Relaxed surfaces of Fe2O3 (Ia-3)

Miller indices refer to the conventional cell with roughly a = 9.6 Å. A slab's termination, or an adsorbate's site, needn't be the most stable one. Unless it was free, the lattice is the bulk crystal's, which may come from another functional.

A (111) slab (64 Fe and 96 O atoms), relaxed in r2SCAN+U with the first 74 atoms held:
160
Lattice="13.2993 0 0 6.5887 11.5603 0 0 0 24.26" pbc="T T F"
O 6.985 4.144 10.031
O 13.448 3.597 10.058
O 16.346 9.798 10.067
O 1.591 1.304 10.193
O 8.196 6.536 10.201
O 13.662 9.71 10.179
O 3.152 3.951 10.328
O 5.124 6.572 10.315
O 15.181 7.006 10.306
Fe 6.973 2.133 10.577
Fe 5.052 4.632 10.581
Fe 11.719 4.622 10.595
Fe 14.809 4.984 10.571
Fe 16.917 7.914 10.577
Fe 18.104 10.823 10.612
Fe 6.688 7.785 10.735
Fe 3.448 1.997 10.795
Fe 10.043 2.028 10.751
Fe 13.392 7.754 10.779
Fe 11.901 10.509 10.933
Fe 8.346 10.932 10.947
Fe 13.161 1.865 10.958
Fe 8.607 4.788 10.974
Fe 9.806 7.645 10.958
Fe 15.014 10.922 10.961
O 3.691 0.054 11.22
O 11.535 8.555 11.227
O 8.301 8.975 11.223
O 5.237 2.695 11.339
O 5.221 9.018 11.321
O 13.052 5.843 11.351
O 6.689 0.398 11.483
O 10.368 5.768 11.472
O 19.745 11.401 11.502
O 10.154 0.214 11.744
O 11.551 2.953 11.747
O 8.479 2.834 11.751
O 15.226 4.928 12.509
O 5.006 5.034 12.516
O 16.633 7.648 12.516
O 3.108 2.106 12.787
O 6.798 7.465 12.778
O 13.635 8.012 12.751
O 13.723 2.017 12.898
O 8.241 5.172 12.913
O 14.846 10.403 12.921
O 9.801 7.818 13.048
O 11.774 10.44 13.034
O 8.531 10.874 13.026
Fe 3.679 0.221 13.297
Fe 4.865 3.13 13.332
Fe 13.623 6.001 13.297
Fe 5.07 8.49 13.315
Fe 11.702 8.5 13.301
Fe 8.16 8.852 13.291
Fe 0.154 0.062 13.499
Fe 6.749 0.093 13.455
Fe 3.393 5.896 13.471
Fe 10.098 5.865 13.515
Fe 11.962 2.817 13.653
Fe 8.407 3.24 13.666
Fe 15.074 3.23 13.68
Fe 6.511 5.733 13.678
Fe 15.257 8.656 13.694
Fe 16.455 11.513 13.678
O 11.596 0.862 13.947
O 8.362 1.283 13.943
O 10.34 3.922 13.939
O 5.282 1.325 14.041
O 11.886 6.563 14.059
O 6.402 9.711 14.071
O 6.507 3.708 14.222
O 13.339 4.266 14.203
O 17.018 9.636 14.192
O 3.442 0.025 7.122
O 8.414 8.791 7.12
O 11.59 8.76 7.126
O 0.224 0.21 7.421
O 9.815 5.862 7.433
O 13.425 11.392 7.434
O 9.88 0.121 7.498
O 11.709 2.731 7.488
O 8.529 3.06 7.493
O 14.834 2.773 7.6
O 6.938 5.791 7.597
O 14.929 8.93 7.602
Fe 10.017 9.727 7.798
Fe 11.725 0.804 7.872
Fe 8.225 1.092 7.866
Fe 10.218 4.038 7.868
Fe 5.074 0.654 8.022
Fe 11.365 7.018 8.02
Fe 7.033 9.89 8.006
Fe 1.973 0.919 8.128
Fe 13.28 3.746 8.096
Fe 6.899 3.933 8.109
Fe 8.384 7.071 8.11
Fe 13.124 9.572 8.121
Fe 16.595 9.782 8.124
Fe 3.078 3.745 8.339
Fe 5.329 6.601 8.321
Fe 15.004 7.143 8.34
O 17.032 7.699 8.346
O 4.778 4.658 8.355
O 14.97 5.218 8.356
O 6.39 2.052 8.615
O 11.95 5.116 8.581
O 18.42 10.332 8.624
O 3.732 1.932 8.795
O 13.092 7.511 8.82
O 6.608 8.105 8.804
O 11.502 10.6 9.047
O 10.038 7.921 9.059
O 8.497 10.56 9.053
O 8.593 1.058 9.787
O 11.654 1.181 9.794
O 9.981 3.768 9.792
O 3.513 4.089 14.467
O 15.131 6.684 14.474
O 4.885 6.828 14.473
O 11.606 8.844 15.204
O 8.568 8.89 15.215
O 10.059 11.482 15.227
O 0.374 0.348 15.428
O 9.746 5.972 15.474
O 13.465 11.325 15.452
O 7.096 5.807 15.609
O 14.933 9.096 15.628
O 14.844 2.719 15.653
O 9.772 0.19 15.943
Fe 11.743 0.723 15.921
Fe 8.127 1.197 15.912
O 11.828 2.643 15.939
O 8.67 3.247 15.907
Fe 10.397 4.116 15.914
Fe 13.446 4.077 16.128
Fe 6.968 9.861 16.143
Fe 5.112 0.794 16.172
Fe 6.661 3.906 16.158
Fe 11.518 6.988 16.183
Fe 8.429 7.226 16.243
Fe 16.821 9.622 16.157
Fe 2.116 0.891 16.254
Fe 13.042 9.54 16.256
Fe 3.276 3.85 16.395
Fe 5.269 6.738 16.376
Fe 15.039 7.038 16.382
Fe 10.03 9.76 16.445
O 6.539 2.077 16.668
O 11.917 5.118 16.651
O 18.467 10.456 16.657
O 3.693 2.004 16.832
O 4.967 4.825 16.763
O 15.07 5.083 16.755
O 16.889 7.76 16.751
O 6.69 7.989 16.828
O 13.272 7.623 16.855
O 10.035 7.912 17.148
O 11.689 10.614 17.153
O 8.457 10.741 17.157
